Relaxed structures: amorphous Sb37Ge24S39

A learned potential made each cell by melting and quenching, and DFT then relaxed it at 0 K.

A cell of the glass, with its volume free (Ge23S38Sb36), relaxed in r2SCAN+rVV10:
97
Lattice="13.8909 0 0 0 13.8909 0 0 0 13.8909" pbc="T T T"
Sb 1.137 13.781 0.222
S 8.573 6.014 0.253
S 1.76 7.28 0.329
Sb 10.022 0.76 0.598
S 3.21 1.168 0.561
Sb 2.908 5.17 0.871
S 6.083 3.178 1.146
S 11.537 9.402 1.268
Sb 10.849 3.597 1.36
S 7.66 9.242 1.616
Sb 3.997 10.264 1.686
Sb 1.283 11.471 2.096
S 4.666 6.349 2.292
S 5.253 12.286 2.267
S 0.976 4.768 2.414
Sb 11.715 13.28 2.489
Sb 7.881 0.672 2.555
Sb 11.702 6.412 2.782
Sb 9.646 10.17 2.798
Ge 5.724 4.498 2.935
Ge 9.033 2.989 3.248
Sb 12.399 2.093 3.26
Sb 1.377 2.559 3.363
S 1.894 13.249 3.681
S 7.748 4.846 3.865
Sb 9.628 7.631 4.344
S 4.481 3.373 4.383
Sb 13.365 10.049 4.352
Ge 5.501 11.855 4.427
Sb 1.585 7.973 4.532
Sb 9.65 13.353 4.515
S 7.107 10.379 4.819
Ge 2.955 5.108 5.039
Sb 13.218 6.284 5.166
S 5.727 0.002 5.268
S 3.744 10.702 5.316
Sb 10.485 2.181 5.382
Ge 2.098 12.234 5.662
S 1.622 3.248 5.814
Sb 5.902 6.651 6.123
Sb 11.663 8.421 6.294
S 0.218 11.285 6.345
Ge 13.409 3.99 6.714
Sb 7.107 4.051 6.763
Sb 9.844 4.922 6.938
Ge 7.273 10.837 7.141
Ge 2.349 8.134 7.196
S 2.517 13.656 7.279
S 9.559 10.743 7.438
Sb 3.641 5.728 7.61
Sb 5.607 13.437 7.693
Ge 10.265 12.939 7.776
Ge 0.275 0.432 7.961
S 4.823 1.957 8.015
S 8.098 0.196 8.085
Sb 7.231 8.254 8.063
Sb 0.026 8.363 8.491
Sb 10.273 7.223 8.653
Sb 0.282 5.597 8.925
Sb 3.386 10.111 8.889
S 1.041 2.383 9.072
Sb 10.555 3.124 9.096
S 6.741 4.282 9.381
Sb 4.964 7.934 9.731
Ge 6.032 2.041 9.924
S 0.211 12.86 9.923
Ge 11.768 5.362 9.965
S 10.401 12.477 10.192
S 6.723 11.818 10.437
Ge 7.954 0.054 10.545
Ge 8.685 4.267 10.618
Sb 2.457 5.079 10.771
Sb 1.266 9.512 10.904
Sb 9.027 8.803 11.018
S 3.49 13.463 10.96
Ge 12.225 13.293 11.075
Sb 0.832 1.814 11.439
S 11.38 9.289 11.549
S 4.582 2.721 11.625
S 12.228 1.568 11.657
Ge 9.358 6.284 11.993
Ge 2.593 7.502 12.108
Ge 2.014 12.114 12.064
S 11.539 5.72 12.184
S 5.484 5.547 12.29
S 8.117 2.927 12.35
S 0.789 4.117 12.353
Ge 4.396 0.754 12.604
Sb 5.239 8.02 12.614
Ge 6.216 11.679 12.599
S 12.715 12.199 13.024
S 4.034 10.901 13.125
Ge 11.169 10.602 13.322
S 6.382 13.833 13.28
Ge 7.852 9.952 13.387
Ge 7.039 4.522 13.519
S 9.289 11.737 13.539

A cell of the glass, with its volume free (Ge24S38Sb36), relaxed in r2SCAN+rVV10:
98
Lattice="13.8772 0 0 0 13.8772 0 0 0 13.8772" pbc="T T T"
S 6.877 11.077 0.348
S 9.014 8.092 0.433
Ge 10.925 11.61 0.439
Ge 6.943 4.061 0.461
Sb 1.489 4.39 0.618
Sb 12.34 9.35 0.741
Sb 0.833 11.008 1.12
S 4.548 13.214 1.34
Sb 11.297 5.258 1.725
Sb 13.794 6.741 1.749
S 5.875 7.033 1.659
Sb 2.378 8.665 1.747
Sb 13.102 2.984 1.856
Ge 3.104 2.659 1.98
S 5.213 3.455 2.11
Ge 2.496 0.155 2.202
S 8.49 3.872 2.199
Ge 7.665 8.258 2.292
Ge 7.488 10.722 2.476
Sb 8.865 1.447 2.591
Sb 9.798 11.997 2.828
Sb 11.648 9.635 3.548
Ge 13.826 11.233 3.641
Sb 5.374 12.03 3.566
Ge 3.811 9.831 3.695
S 6.722 0.926 3.755
S 2.965 5.84 3.753
Sb 5.397 5.961 3.843
S 8.641 7.083 3.932
S 12.883 13.322 3.881
Sb 12.841 6.878 4.415
S 10.294 1.925 4.544
Sb 2.698 3.495 4.5
Sb 13.681 3.342 4.659
S 5.211 8.41 4.839
Sb 2.756 13.524 5.106
Ge 0.278 0.7 5.275
Sb 1.85 10.714 5.423
Sb 8.853 3.742 5.565
S 0.947 7.588 5.619
Ge 7.071 1.695 5.845
Sb 8.468 8.732 5.832
S 6.519 11.87 6.328
Sb 10.337 12.1 6.566
S 10.33 7.402 6.76
Ge 8.051 13.54 6.851
Sb 4.858 2.269 7.387
S 6.806 5.247 7.456
Ge 13.356 0.287 7.628
Sb 0.558 3.744 7.701
Sb 4.249 7.727 7.657
S 9.844 3.421 7.797
Ge 6.966 7.504 7.834
S 3.759 10.168 7.805
S 11.155 0.043 7.937
Sb 0.648 7.367 8.107
Sb 3.36 13.681 8.135
S 12.858 5.576 8.218
S 12.906 9.348 8.356
S 9.477 10.616 8.403
Sb 0.849 11.977 8.361
Ge 10.784 8.781 8.463
Sb 3.056 4.616 8.623
Sb 5.52 11.669 8.61
Ge 8.046 4.023 9.015
S 13.454 2 9.133
S 7.754 13.869 9.103
Ge 6.596 1.974 9.375
Ge 8.022 7.566 10.176
S 4.115 7.691 10.191
S 2.904 0.982 10.434
S 10.278 7.767 10.372
S 10.292 2.635 10.81
Ge 2.662 5.993 10.814
Ge 0.136 12.232 10.868
S 5.575 4.726 11.15
S 0.728 7.157 11.203
Sb 1.987 9.287 11.173
S 7.067 9.339 11.246
S 12.18 13.482 11.206
Sb 7.961 5.216 11.456
S 5.825 13.044 11.701
Sb 5.353 1.639 11.815
S 13.615 10.297 11.889
Ge 2.095 13.355 11.915
Ge 9.233 0.909 12.009
Sb 0.482 3.102 12.012
S 9.891 11.191 12.341
Ge 11.686 3.194 12.449
Ge 8.292 9.821 13.043
Sb 4.118 11.946 13.025
S 11.024 5.214 13.148
Sb 4.013 5.588 13.071
S 7.42 1.883 13.341
Sb 3.995 8.571 13.26
Ge 12.273 13.565 13.451
Sb 0.806 0.847 13.828
S 10.872 1.49 13.861

A cell of the glass, with its volume free (Ge24S40Sb38), relaxed in r2SCAN+rVV10:
102
Lattice="14.2148 0 0 0 14.2148 0 0 0 14.2148" pbc="T T T"
S 13.297 13.756 0.04
S 5.757 5.701 0.648
Sb 7.701 9.417 0.569
Sb 11.836 4.736 0.891
S 1.103 10.144 0.937
Ge 9.994 10.915 0.876
S 4.816 11.663 0.904
Sb 2.917 13.207 0.891
S 8.029 3.222 1.002
S 10.323 0.959 1.412
Sb 9.407 7.223 1.5
Sb 0.16 3.527 1.656
Sb 13.405 8.523 1.651
Ge 12.216 14.099 1.993
Sb 3.573 3.283 2.207
Ge 6.275 4.193 2.442
Sb 10.081 3.101 2.547
S 3.079 7.563 2.614
Sb 0.721 11.999 2.711
Ge 5.877 11.604 2.839
S 7.868 12.629 2.796
S 6.27 9.404 3.114
Ge 13.61 1.537 3.199
Sb 10.999 11.945 3.225
Ge 3.413 0.823 3.422
Ge 0.981 7.664 3.444
S 12.925 10.49 3.627
Sb 7.797 6.526 3.837
S 7.251 1.442 3.983
S 1.173 0.532 4.194
Sb 11.712 7.068 4.238
S 2.233 11.17 4.431
Sb 14.199 5.462 4.547
Sb 2.936 4.674 4.591
Sb 4.412 7.16 4.659
S 5.107 12.52 4.702
Ge 7.102 13.583 4.705
Sb 8.121 9.273 4.84
S 12.273 2.125 4.91
Ge 1.296 9.276 5.267
Ge 6.16 2.875 5.45
Sb 9.843 5.255 5.458
S 4.191 1.174 5.754
Sb 11.325 9.09 6.252
S 3.055 8.365 6.364
S 8.26 13.096 6.54
Sb 13.4 0.579 6.578
S 6.485 9.099 6.675
Sb 3.347 3.188 6.982
S 7.524 2.422 7.271
S 6.076 5.699 7.339
Sb 0.245 6.413 7.299
Sb 0.542 2.987 7.359
Sb 13.938 9.246 7.448
Ge 10.473 6.893 7.521
S 1.658 13.089 7.795
S 11.432 1.161 7.986
S 4.79 11.994 8.042
Sb 12.176 4.929 8.239
Ge 6.875 7.591 8.321
Ge 6.917 12.505 8.284
Ge 3.721 14.071 8.308
Ge 6.91 4.056 8.626
S 8.272 10.816 8.927
Sb 2.744 5.887 9.133
S 12.687 12.092 9.078
Ge 8.996 6.969 9.455
S 7.08 0.05 9.697
Ge 12.112 14.173 9.701
S 8.648 4.74 9.848
S 5.31 8.314 9.764
Ge 0.743 12.619 9.869
S 5.426 3.182 10.085
Sb 1.156 3.668 10.189
S 11.313 9.173 10.239
S 14.061 0.551 10.572
Sb 1.166 7.787 10.661
Sb 13.065 5.264 11.033
S 10.405 0.232 11.104
Ge 4.374 4.928 11.084
Ge 8.262 11.162 11.126
S 3.608 13.978 11.249
Sb 3.064 10.043 11.333
Ge 5.826 13.642 11.428
Ge 10.222 7.68 11.634
Sb 5.959 6.998 11.747
Sb 12.364 10.822 11.731
S 6.162 11.488 11.874
Ge 10.208 12.407 11.954
S 8.4 9.16 12.236
Sb 11.862 3.108 12.665
Sb 2.837 3.826 12.993
Sb 1.357 11.636 13.041
Sb 2.146 6.691 13.105
S 6.201 0.732 13.177
Ge 3.923 1.035 13.217
Sb 0.089 1.734 13.506
Sb 4.25 8.597 13.519
Sb 7.977 5.397 13.906
S 11.576 9.79 13.909
S 9.392 12.782 13.976
S 14.137 6.882 14.056

A cell of the glass, with its volume free (Ge24S38Sb36), relaxed in r2SCAN+rVV10:
98
Lattice="13.8597 0 0 0 13.8597 0 0 0 13.8597" pbc="T T T"
S 6.202 0.381 0.053
Ge 6.987 5.866 0.15
S 13.327 3.276 0.612
Ge 2.324 11.597 0.648
S 2.767 7.644 0.876
Ge 10.067 8.148 0.945
Sb 9.466 5.478 1.142
Sb 13.34 13.515 1.271
Ge 4.01 4.147 1.375
Ge 13.563 8.692 1.367
Sb 10.488 12.95 1.503
Ge 4.911 8.058 1.747
Ge 2.856 13.807 1.742
S 13.534 6.486 1.906
S 8.053 8.526 1.888
S 5.326 10.828 2.041
Ge 5.262 0.459 2.139
Sb 9.46 1.724 2.132
S 5.716 5.75 2.08
S 11.527 9.295 2.228
Sb 7.776 11.137 2.298
Ge 1.597 9.924 2.531
S 5.301 2.64 2.873
S 13.796 11.665 3.018
Sb 13.671 3.608 3.121
S 2.619 4.712 3.194
Sb 1.597 1.346 3.614
S 6.697 13.494 3.572
Ge 11.45 2.169 3.942
Sb 8.677 4.699 4.036
S 4.192 8.284 4.032
Ge 4.966 10.383 4.251
S 11.875 13.775 4.48
Ge 3.565 3.085 4.568
Sb 11.186 6.13 4.59
S 3.239 11.838 4.727
Sb 9.827 8.663 5.128
Ge 0.63 8.931 5.134
Sb 0.472 13.01 5.076
Sb 7.136 6.859 5.232
S 0.844 6.592 5.544
Sb 4.333 13.819 5.816
Sb 7.182 10.73 5.864
Sb 5.007 5.114 6.017
Sb 11.984 10.253 6.025
Sb 9.921 3.001 6.077
Sb 8.772 0.275 6.184
Sb 0.147 3.918 6.37
Sb 11.302 13.105 6.955
S 1.753 9.466 7.091
Sb 6.857 3.222 7.179
S 13.172 1.65 7.254
Sb 11.492 5.149 7.309
S 2.562 0.218 7.53
Ge 1.661 7.279 7.529
Ge 5.893 12.47 7.487
Sb 8.741 7.104 7.578
Sb 6.441 8.838 7.936
Sb 2.27 3.593 8.347
Sb 3.805 6.033 8.472
Sb 7.352 0.494 8.666
Sb 11.779 9.682 8.844
S 4.523 11.256 8.78
S 9.762 11.124 8.984
S 0.034 6.903 9.075
S 13.363 11.587 9.2
Sb 7.045 5.054 9.308
Ge 12.817 1.874 9.46
Sb 2.862 12.821 9.646
S 10.942 0.732 9.829
Ge 7.944 10.016 9.887
Ge 0.721 4.942 10.023
S 12.557 3.932 10.276
S 9.046 4.104 10.37
S 4.442 0.698 10.627
S 0.42 0.807 10.758
Sb 8.63 7.746 11.13
Sb 12.459 12.954 11.074
S 7.11 11.606 11.263
S 4.656 7.9 11.369
S 1.32 9.033 11.663
Sb 7.891 2.606 11.99
S 11.843 10.048 12.046
Sb 2.131 4.953 12.341
S 12.37 6.465 12.397
Ge 2.776 7.518 12.493
Ge 4.296 0.045 12.741
S 6.15 4.155 12.804
Ge 13.301 8.502 12.786
Ge 9.817 9.392 12.769
S 3.831 11.691 12.791
S 9.721 13.165 13.037
Sb 6.441 8.383 13.086
Ge 8.305 11.368 13.228
S 0.336 12.045 13.4
Sb 10.298 3.115 13.563
S 2.712 1.263 13.749
Ge 13.821 5.391 13.824

A cell of the glass, with its volume free (Ge24S40Sb38), relaxed in r2SCAN+rVV10:
102
Lattice="14.1638 0 0 0 14.1638 0 0 0 14.1638" pbc="T T T"
Sb 11.196 7.76 -0.001
S 6.712 7.201 0.15
S 11.069 5.279 0.297
Sb 1.465 1.829 0.382
Sb 8.673 3.805 0.368
Ge 11.02 11.796 0.469
Ge 4.271 13.162 0.794
Ge 3.089 10.884 0.966
S 10.373 2.239 1.107
S 6.883 2.037 1.154
S 9.212 10.662 1.186
S 0.752 8.152 1.315
Sb 5.388 5.493 1.396
S 3.583 1.098 1.493
Ge 13.913 10.131 1.542
Ge 8.741 0.534 1.656
S 6.285 12.844 1.883
S 1.156 11.757 1.967
S 11.731 13.267 2.008
Sb 5.458 9.523 2.406
S 0.097 4.332 2.926
Sb 7.815 4.999 2.886
Sb 9.391 7.376 3.008
Sb 3.89 7.228 3.157
S 12.441 9.892 3.207
Sb 2.486 3.955 3.501
S 14.028 1.027 3.849
Ge 11.974 11.988 3.879
Sb 2.332 1.191 4.349
Sb 3.955 11.13 4.309
Sb 7.555 9.065 4.438
S 2.005 9.62 4.752
S 9.911 11.704 4.766
Sb 8.327 0.852 4.936
Ge 7.079 3.263 4.871
Ge 13.187 4.54 4.876
S 13.049 6.803 4.94
S 4.883 3.033 4.96
Sb 10.604 3.9 5.081
Sb 5.872 6.843 5.223
Ge 13.308 13.645 5.298
Sb 5.595 14.138 5.387
Sb 10.672 6.784 5.563
Sb 2.275 5.316 6.101
S 11.538 0.469 6.262
Sb 6.066 11.348 6.289
S 12.44 10.282 6.489
Sb 1.823 8.233 6.726
Ge 1.52 1.7 6.802
Ge 10.369 11.123 6.936
S 0.818 13.51 6.881
Sb 0.06 3.929 7.268
Ge 8.547 1.849 7.448
Sb 6.978 4.104 7.459
Sb 4.6 8.084 7.49
Sb 8.873 8.923 7.743
Sb 10.882 3.138 7.881
Sb 5.081 0.535 8.206
Sb 4.157 11.935 8.336
S 3.039 1.966 8.407
Sb 11.058 13.297 8.381
Sb 3.971 5.396 8.519
Sb 9.286 5.461 8.518
Ge 13.105 9.729 8.547
S 12.675 7.537 8.731
S 0.955 10.518 8.863
Sb 8.201 13.826 8.877
Ge 0.072 12.688 9.186
Ge 10.773 8.411 9.597
S 1.736 5.861 9.66
Ge 7.411 9.401 9.99
S 11.632 10.508 10.052
Sb 6.285 6.942 10.312
S 3.419 8.877 10.254
S 2.018 13.32 10.301
Sb 5.99 11.601 10.546
S 13.355 1.396 10.561
Ge 8.369 0.843 11.315
S 6.686 2.348 11.297
S 10.117 2.343 11.292
Sb 8.473 5.42 11.316
Ge 2.195 7.32 11.269
Ge 1.03 0.668 11.56
Ge 9.906 7.67 11.769
S 0.277 8.331 11.777
S 8.631 9.555 11.915
Ge 4.365 9.994 12
S 2.256 2.424 12.261
Sb 12.312 4.615 12.392
Ge 5.281 7.733 12.648
Sb 12.008 1.701 12.741
S 10.626 12.92 12.771
S 2.529 10.864 12.915
S 4.986 13.794 12.86
S 3.397 6.502 13.005
Sb 5.275 2.035 13.328
S 0.265 5.176 13.523
Ge 8.605 13.763 13.451
S 0.58 13.928 13.579
Ge 13.815 7.331 13.667
S 12.71 10.544 13.824
Sb 7.248 11.532 14.077

A cell of the glass, with its volume free (Ge24S38Sb36), relaxed in r2SCAN+rVV10:
98
Lattice="13.9486 0 0 0 13.9486 0 0 0 13.9486" pbc="T T T"
S 5.751 11.186 0.116
Ge 4.042 9.785 0.335
Sb 6.604 2.198 0.495
Ge 8.005 8.369 1.226
Sb 8.87 3.833 1.363
Sb 0.487 7.639 1.504
Sb 11.974 6.053 1.684
S 12.698 11.2 1.802
S 12.352 1.678 1.892
Sb 10.613 8.642 1.907
Sb 4.651 6.42 1.992
Ge 0.576 12.55 1.981
Sb 9.162 13.726 2.024
S 3.383 9.443 2.403
Sb 2.862 1.479 2.491
Sb 3.275 12.403 2.451
Sb 2.031 5.418 2.577
Ge 5.405 2.144 2.918
Sb 6.613 12.593 3.011
Ge 10.996 12.029 3.073
Ge 13.674 0.479 3.288
S 6.943 8.491 3.295
S 7.956 4.819 3.422
Ge 5.698 4.505 3.516
S 12.091 5.8 4.145
Sb 9.094 1.655 4.251
S 10.519 8.387 4.348
Ge 7.43 10.421 4.381
Sb 11.996 3.405 4.544
S 12.187 13.25 4.646
Ge 9.876 10.488 4.681
S 0.551 3.403 4.858
S 3.116 12.417 4.934
Sb 6.447 0.773 4.978
Sb 1.687 1.139 5.078
Sb 1.841 6.763 5.114
S 13.632 10.093 5.45
Sb 2.159 10.164 5.466
Ge 10.363 0.032 5.949
Sb 4.534 7.124 5.951
Sb 5.561 4.445 6.222
S 8.129 6.382 6.286
Ge 1.611 4.557 6.6
S 3.422 3.21 6.679
Sb 6.078 9.972 6.726
Ge 12.87 11.23 7.213
Sb 10.224 11.484 7.162
Sb 11.543 3.8 7.363
S 0.176 13.132 7.362
Sb 8.669 4.352 7.595
Ge 7.905 8.112 7.749
S 11.517 6.908 7.909
S 2.509 10.294 7.881
S 6.915 12.029 8.006
Ge 10.271 8.855 8.126
Sb 11.446 1.066 8.232
S 3.778 7.207 8.296
S 3.591 13.779 8.287
Ge 1.902 12.342 8.534
Sb 0.097 4.1 8.791
S 9.02 1.124 8.854
Ge 5.416 5.702 8.993
Sb 13.698 7.062 9.052
S 13.34 10.001 9.075
Ge 5.218 12.611 9.337
S 7.01 7.307 9.711
S 3.149 3.461 10.255
Sb 9.068 5.52 10.329
S 9.933 9.295 10.367
S 4.502 10.802 10.426
S 1.166 12.451 10.628
Ge 11.852 10.365 10.731
S 6.005 0.148 10.844
Ge 9.192 2.241 10.799
S 10.902 3.631 10.913
S 7.452 3.657 10.936
S 11.547 12.551 10.954
Ge 4.271 5.199 11.206
Sb 9.054 12.522 11.423
Sb 13.673 2.205 11.616
Sb 2.677 7.384 11.578
Sb 12.444 7.013 11.737
Ge 3.057 11.934 11.729
Ge 2.437 2.01 11.871
S 12.847 9.362 12.436
S 9.281 0.825 12.507
Sb 4.301 0.158 12.637
S 4.583 7.971 13.045
Ge 0.721 6.395 13.088
Ge 7.422 9.81 13.071
S 2.207 10.587 13.284
Sb 12.501 0.346 13.624
S 9.15 11.4 13.583
S 2.734 3.283 13.743
Sb 5.459 4.791 13.684
Sb 8.069 6.074 13.67
Sb 0.343 3.886 13.934
S 0.847 13.582 13.926
